Relaxed surfaces of CaGa4O7 (C2/c)

Miller indices refer to the conventional cell with roughly a = 13.1 Å, b = 9.1 Å, c = 5.6 Å, beta = 105.2°. A slab's termination, or an adsorbate's site, needn't be the most stable one. Unless it was free, the lattice is the bulk crystal's, which may come from another functional.

A (100) slab with H added as an adsorbate (4 Ca, 16 Ga, 1 H and 28 O atoms, net moment 0.3 μB), relaxed in r2SCAN with the first 36 atoms held:
49
Lattice="5.6172 0 0 0 9.1198 0 0 0 27.6984" pbc="T T F"
O 2.695 4.122 6.548
Ca 1.624 1.997 6.915
O 5.126 2.423 7.507
O 0.392 9.009 7.458
O 2.967 0.448 7.64
Ga 4.157 3.917 7.768
Ga 1.728 5.026 7.895
O 2.445 6.619 8.121
Ga 4.633 0.752 8.217
Ga 1.824 8.268 8.291
O 5.559 4.994 8.509
O 2.701 3.68 8.941
O 4.404 0.6 10.095
O 1.562 8.642 10.138
Ga 5.615 5.328 10.443
Ga 2.818 3.746 10.772
O 4.853 6.888 10.992
Ga 5.547 8.561 11.047
Ga 2.773 0.583 11.057
O 4.576 4.007 11.202
O 1.686 5.152 11.152
O 2.109 2.218 11.427
Ca 3.103 6.449 12.502
O 0.21 0.346 12.611
O 3.132 8.773 12.587
Ca 0.239 2.671 12.696
O 1.233 6.902 13.772
O 1.655 3.968 14.047
O 4.383 5.113 13.996
Ga 0.569 8.537 14.141
Ga 3.412 0.558 14.151
O 4.106 2.232 14.206
Ga 0.524 5.374 14.426
Ga 3.344 3.792 14.755
O 1.78 0.478 15.06
O 4.555 8.52 15.103
O 0.515 5.292 16.282
O 3.368 4.023 16.662
Ga 1.646 0.763 16.9
Ga 4.411 8.35 16.977
O 0.96 2.463 17.304
Ga 1.679 4.257 17.366
H 0.018 2.434 17.537
Ga 4.747 5.169 17.613
O 0.483 8.647 17.589
O 3.16 0.309 17.74
O 3.806 6.746 17.664
Ca 1.832 7.188 18.57
O 0.824 5.143 18.749

A (100) slab with H added as an adsorbate (4 Ca, 16 Ga, 1 H and 28 O atoms, net moment 1 μB), relaxed in r2SCAN with the first 36 atoms held:
49
Lattice="5.6172 0 0 0 9.1198 0 0 0 27.6984" pbc="T T F"
O 2.695 4.122 6.548
Ca 1.624 1.997 6.915
O 5.126 2.423 7.507
O 0.392 9.009 7.458
O 2.967 0.448 7.64
Ga 4.157 3.917 7.768
Ga 1.728 5.026 7.895
O 2.445 6.619 8.121
Ga 4.633 0.752 8.217
Ga 1.824 8.268 8.291
O 5.559 4.994 8.509
O 2.701 3.68 8.941
O 4.404 0.6 10.095
O 1.562 8.642 10.138
Ga 5.615 5.328 10.443
Ga 2.818 3.746 10.772
O 4.853 6.888 10.992
Ga 5.547 8.561 11.047
Ga 2.773 0.583 11.057
O 4.576 4.007 11.202
O 1.686 5.152 11.152
O 2.109 2.218 11.427
Ca 3.103 6.449 12.502
O 0.21 0.346 12.611
O 3.132 8.773 12.587
Ca 0.239 2.671 12.696
O 1.233 6.902 13.772
O 1.655 3.968 14.047
O 4.383 5.113 13.996
Ga 0.569 8.537 14.141
Ga 3.412 0.558 14.151
O 4.106 2.232 14.206
Ga 0.524 5.374 14.426
Ga 3.344 3.792 14.755
O 1.78 0.478 15.06
O 4.555 8.52 15.103
O 0.615 5.333 16.398
O 3.343 3.952 16.586
Ga 1.511 0.819 16.936
Ga 4.332 8.357 16.949
O 0.826 2.419 17.302
Ga 1.633 3.983 17.284
O 3.756 6.655 17.34
Ga 4.606 5.061 17.448
O 0.373 8.623 17.561
O 2.962 0.089 17.751
Ca 1.787 7.091 18.171
O 1.865 4.895 18.921
H 1.535 4.357 19.643

A (100) slab (4 Ca, 16 Ga and 28 O atoms), relaxed in r2SCAN with the first 36 atoms held:
48
Lattice="5.6172 0 0 0 9.1198 0 0 0 27.6984" pbc="T T F"
O 2.695 4.122 6.548
Ca 1.624 1.997 6.915
O 5.126 2.423 7.507
O 0.392 9.009 7.458
O 2.967 0.448 7.64
Ga 4.157 3.917 7.768
Ga 1.728 5.026 7.895
O 2.445 6.619 8.121
Ga 4.633 0.752 8.217
Ga 1.824 8.268 8.291
O 5.559 4.994 8.509
O 2.701 3.68 8.941
O 4.404 0.6 10.095
O 1.562 8.642 10.138
Ga 5.615 5.328 10.443
Ga 2.818 3.746 10.772
O 4.853 6.888 10.992
Ga 5.547 8.561 11.047
Ga 2.773 0.583 11.057
O 4.576 4.007 11.202
O 1.686 5.152 11.152
O 2.109 2.218 11.427
Ca 3.103 6.449 12.502
O 0.21 0.346 12.611
O 3.132 8.773 12.587
Ca 0.239 2.671 12.696
O 1.233 6.902 13.772
O 1.655 3.968 14.047
O 4.383 5.113 13.996
Ga 0.569 8.537 14.141
Ga 3.412 0.558 14.151
O 4.106 2.232 14.206
Ga 0.524 5.374 14.426
Ga 3.344 3.792 14.755
O 1.78 0.478 15.06
O 4.555 8.52 15.103
O 0.644 5.444 16.256
O 3.406 4.135 16.691
Ga 1.52 0.862 16.908
Ga 4.33 8.373 16.982
O 0.905 2.512 17.081
Ga 1.622 4.106 17.305
Ga 4.81 5.21 17.433
O 0.378 8.682 17.562
O 2.952 0.116 17.739
O 3.839 6.703 17.695
Ca 1.724 7.137 18.293
O 0.659 5.015 18.652

A (111) slab (6 Ca, 24 Ga and 42 O atoms), relaxed in r2SCAN:
72
Lattice="7.9856 0 0 -3.9535 9.923 0 0 0 28.4771" pbc="T T F"
Ca -2.824 9.039 8.477
O 5.099 6.494 8.686
O 1.494 8.126 8.717
O 3.093 0.22 8.883
O 6.512 3.495 8.855
O 0.664 1.284 9.061
Ga -1.752 5.174 9.284
Ga 0.821 9.675 9.386
Ga 2.303 1.641 9.822
Ga -0.782 2.136 9.817
O 3.146 3.179 10.092
Ga 0.962 7.118 10.137
O 5.899 0.889 10.197
O -0.281 5.83 10.209
Ga 4.312 6.71 10.361
O -2.98 8.393 10.589
O 2.583 6.703 11.022
O 5.106 5.158 11.093
O 0.273 8.697 11.093
Ga -1.516 8.945 11.506
O 2.264 0.87 11.622
O -0.183 2.589 11.562
Ga 3.965 3.705 11.584
Ca -0.799 4.703 12.196
Ca 5.649 0.475 12.434
Ga 0.805 1.476 12.627
O 5.008 2.689 12.718
O 2.692 4.441 12.798
Ga 2.321 6.263 12.824
O 0.522 6.417 13.058
O -1.811 8.109 13.137
O 7.794 0.021 13.193
O 3.374 7.077 14.043
Ga -0.23 7.769 14.034
Ga 4.553 8.463 13.991
O 1.262 2.211 14.247
O 0.74 9.271 14.23
Ga 2.232 3.713 14.443
O -1.372 4.405 14.434
Ga 5.434 3.019 14.486
O 6.147 1.538 15.284
O 3.813 3.373 15.341
O 1.48 5.065 15.419
Ga -0.319 5.219 15.653
O -0.69 7.041 15.679
O -3.006 8.793 15.759
Ga 5.151 0.083 15.85
Ca 0.306 1.084 16.043
Ca 2.801 6.779 16.281
O 3.692 0.689 16.855
Ga -1.963 7.777 16.893
O 2.185 8.893 16.915
Ga 3.519 2.537 16.972
O 1.729 2.785 17.384
O 4.882 6.324 17.384
O -0.581 4.779 17.455
O 4.982 3.089 17.888
Ga 5.675 4.772 18.116
O 0.056 0.67 18.28
Ga 1.04 4.364 18.34
O 2.283 5.652 18.268
O -1.144 8.303 18.385
Ga 2.784 9.346 18.661
Ga -0.301 9.841 18.655
Ga 1.181 1.807 19.091
Ga 3.754 6.308 19.193
O 5.291 0.275 19.416
O 2.862 1.339 19.594
O 3.475 7.987 19.622
O 0.508 3.356 19.76
O 4.889 4.988 19.791
Ca 4.826 2.443 20

A (111) slab (6 Ca, 24 Ga and 42 O atoms), relaxed in r2SCAN:
72
Lattice="7.9856 0 0 -3.9535 9.923 0 0 0 26.9603" pbc="T T F"
Ca 3.039 6.973 7.512
O 4.065 1.848 7.823
O 2.545 4.717 7.931
O 3.524 9.292 7.907
O -0.319 5.471 8.144
O 5.111 6.996 8.272
Ga 3.734 3.48 8.523
Ga -2.909 8.744 8.73
Ga 1.183 5.292 9.067
Ga -1.814 5.712 9.096
Ga 3.669 0.898 9.298
Ga 7.005 0.365 9.403
O -1.388 9.391 9.431
O -0.012 1.852 9.463
O 5.029 4.33 9.477
O 2.017 6.914 9.467
O 5.314 0.437 10.173
O 2.996 2.487 10.207
O 4 8.869 10.487
Ga 1.17 2.552 10.575
O 1.007 4.42 10.738
O -1.335 6.28 10.845
Ga 2.857 7.445 10.963
Ca -1.9 8.37 11.536
Ca 4.441 4.089 11.647
Ga -0.354 5.117 11.849
Ga 5.111 0.038 11.989
O 3.802 6.294 12.03
O 1.532 8.141 12.107
O 3.321 0.214 12.262
O 0.94 1.846 12.295
O -1.389 3.683 12.374
O 6.124 0.86 13.236
Ga 2.509 1.533 13.229
Ga -0.66 2.225 13.177
O 3.436 3.055 13.495
O 0.168 5.819 13.465
Ga 1.096 7.341 13.731
O -2.519 8.014 13.725
Ga 4.265 6.649 13.783
O 4.994 5.19 14.587
O 2.665 7.027 14.666
O 0.283 8.66 14.699
O 2.072 0.733 14.853
O -0.197 2.58 14.93
Ga -1.507 8.836 14.971
Ga 3.959 3.757 15.111
Ca -0.836 4.784 15.313
Ca 5.505 0.504 15.425
Ga 0.748 1.429 15.997
O 4.939 2.593 16.116
O 2.598 4.454 16.222
Ga 2.434 6.321 16.385
O 7.59 0.005 16.474
O 0.609 6.387 16.753
O -1.709 8.437 16.787
O 1.587 1.96 17.494
O -1.425 4.544 17.483
O 3.616 7.022 17.497
O 1.039 9.406 17.53
Ga 4.585 8.509 17.557
Ga -0.064 7.976 17.662
Ga 5.419 3.162 17.865
Ga 2.421 3.582 17.893
Ga 6.514 0.13 18.23
Ga -0.129 5.393 18.437
O 6.48 1.878 18.688
O 3.924 3.403 18.817
O 1.06 4.157 19.029
O -0.46 7.025 19.137
O 4.113 9.505 19.054
Ca 0.566 1.901 19.448

A (31-1) slab (6 Ca, 24 Ga and 42 O atoms), relaxed in r2SCAN:
72
Lattice="8.7494 0 0 -2.2194 10.4785 0 0 0 25.2199" pbc="T T F"
O 5.233 4.18 7.484
O 7.896 1.67 8.03
O 2.083 3.812 8.199
Ga 3.831 3.714 8.529
O 0.339 7.716 8.457
Ga 7.404 0.044 8.587
Ca 1.647 1.531 8.623
Ga 6.123 5.154 8.673
O -1.932 9.807 8.714
O 6.037 7.02 8.846
Ga 1.889 8.632 8.994
O 3.492 10.007 9.007
Ca 1.111 5.539 9.113
O 2.883 7.158 9.124
O 3.813 1.978 9.164
O 7.743 4.605 9.223
Ga -1.282 8.173 9.172
Ga 7.756 2.803 9.46
Ga 4.469 6.922 9.93
O 4.611 5.026 9.99
O 1.056 9.907 9.987
Ga 4.833 0.869 10.13
O 0.58 2.403 10.344
O 6.412 2.022 10.495
O -1.029 8.086 11.06
O 1.395 5.235 11.444
O 4.796 7.755 11.506
Ga 0.409 9.175 11.585
Ga 1.102 3.419 11.746
O 4.723 0.519 11.961
Ga 6.82 1.994 12.313
Ca 4.347 4.648 12.3
Ga 6.448 7.507 12.33
O 2.726 3.001 12.445
O 1.609 8.125 12.446
O 1.991 0.123 12.538
O -0.528 3.26 12.682
O 7.486 0.381 12.775
O 6.384 5.737 12.774
Ga 3.392 1.389 12.907
Ga 1.545 6.354 12.89
Ca 3.646 9.213 12.919
O 5.489 2.863 13.259
Ga -1.859 10.442 13.474
Ga 7.584 4.686 13.635
O 3.197 6.106 13.714
O 6.597 8.626 13.775
O 0.272 5.775 14.16
O 3.8 1.361 14.725
O 0.883 0.98 14.876
Ga 5.379 2.514 15.09
O 6.937 3.954 15.233
O 3.382 8.835 15.23
Ga 3.524 6.939 15.29
Ga 2.456 0.58 15.76
Ga 0.525 5.689 16.048
O 0.249 9.257 15.997
O 6.399 1.405 16.055
O 5.11 6.703 16.095
Ca 6.882 8.322 16.107
O 4.501 3.854 16.213
Ga 6.104 5.23 16.226
O 1.956 6.841 16.374
O 1.175 4.055 16.505
Ga 1.87 8.707 16.547
Ca -0.184 1.852 16.597
Ga 2.808 3.339 16.633
Ga 4.162 10.148 16.691
O -1.096 6.145 16.763
O 5.91 10.049 17.021
O 2.317 1.713 17.19
O 2.76 9.681 17.736

A (100) slab (4 Ca, 16 Ga and 28 O atoms), relaxed in r2SCAN with the first 20 atoms held:
48
Lattice="5.6172 0 0 0 9.1198 0 0 0 27.6984" pbc="T T F"
Ga 2.897 3.783 11.821
Ga 0.089 5.337 11.821
Ga 2.641 0.579 12.315
Ga 5.449 8.541 12.315
O 2.053 2.281 12.409
O 4.625 3.959 12.403
O 1.816 5.161 12.403
O 4.861 6.839 12.409
O 0.267 0.327 13.849
Ca 0.267 2.674 13.849
Ca 3.075 6.446 13.849
O 3.075 8.792 13.849
O 4.098 2.281 15.289
O 1.526 3.959 15.295
O 4.334 5.161 15.295
O 1.289 6.839 15.289
Ga 3.51 0.579 15.384
Ga 0.701 8.541 15.384
Ga 3.253 3.783 15.878
Ga 0.444 5.337 15.878
O 3.309 4.868 7.842
Ca 4.119 6.996 8.289
O 3.028 9.103 8.652
O 5.199 2.253 8.817
Ga 4.375 3.804 8.949
O 0.021 8.432 8.944
Ga 1.896 5 9.16
Ga 4.513 0.716 9.427
O 2.401 6.654 9.643
Ga 1.689 8.334 9.592
O 0.072 5.039 9.724
O 2.83 3.651 10.023
O 4.261 0.501 11.33
O 1.442 8.666 11.404
O 1.9 0.453 16.295
O 4.698 8.619 16.368
O 0.512 5.469 17.676
O 3.27 4.081 17.975
Ga 1.653 0.786 18.106
O 0.941 2.465 18.055
Ga 4.446 8.404 18.271
Ga 1.446 4.12 18.539
Ga 4.584 5.315 18.75
O 3.321 0.688 18.754
O 3.76 6.867 18.881
O 0.314 0.017 19.046
Ca 4.84 2.124 19.409
O 0.033 4.252 19.857

A (201) slab (6 Ca, 24 Ga and 42 O atoms), relaxed in r2SCAN with the first 28 atoms held:
72
Lattice="9.1198 0 0 -4.5599 9.6593 0 0 0 27.064" pbc="T T F"
O 8.559 0.816 11.563
Ga -3.981 8.998 11.64
Ga 3.981 4.209 11.738
O 5.121 2.732 11.815
O 2.279 3.828 12.195
Ga -0.777 9.129 12.181
O -0.601 3.645 12.346
Ca -1.886 5.544 12.61
O 4.887 5.544 12.61
O -0.601 7.443 12.875
Ga -0.777 1.96 13.04
O 2.279 7.261 13.026
O 5.121 8.356 13.406
Ga 3.981 6.879 13.483
Ga 5.139 2.09 13.581
O 3.999 0.613 13.658
O 6.841 1.708 14.038
Ga 0.777 7.01 14.024
O 0.601 1.526 14.189
Ca 1.886 3.425 14.454
O 4.233 3.425 14.454
O 0.601 5.324 14.718
O -2.279 5.142 14.869
Ga -3.783 9.5 14.883
O 3.999 6.237 15.249
Ga 5.139 4.76 15.326
Ga -0.579 9.63 15.424
O 0.561 8.153 15.501
O 4.829 6.964 8.009
Ga 3.919 8.381 8.625
O 0.097 0.353 8.652
O -0.875 7.939 8.797
O 2.107 8.224 8.839
O 4.461 1.107 8.9
Ca 2.253 0.902 9.129
Ga 0.529 9.044 9.105
O 6.953 2.344 9.588
Ga 5.045 6.126 9.596
Ga -0.943 6.381 9.611
Ga -0.579 1.626 9.808
O 0.943 2.647 9.827
O 3.7 5.029 10.117
Ga 5.506 1.665 10.347
O -2.438 5.733 10.29
O 0.448 5.6 10.42
O 4.37 7.764 10.54
Ca 2.232 6.903 10.768
O 0.69 9.49 11.04
Ga 0.793 3.902 11.129
O -2.277 9.477 11.199
Ga -0.793 5.068 15.935
O -2.283 9.151 15.865
O 3.87 9.139 16.024
Ca 6.888 2.067 16.296
O 4.75 1.205 16.524
O -0.448 3.369 16.644
Ga 3.614 7.305 16.718
O 2.438 3.237 16.774
O 5.419 3.941 16.947
O -0.943 6.323 17.237
Ga 0.579 7.344 17.256
Ga 0.943 2.589 17.453
Ga 4.075 2.843 17.468
O 2.167 6.625 17.476
Ca -2.253 8.068 17.935
Ga 4.031 9.585 17.959
O 7.012 0.745 18.225
O 4.659 7.863 18.164
O 0.875 1.03 18.267
Ga 5.2 0.589 18.439
O -0.097 8.616 18.412
O 4.291 2.006 19.055
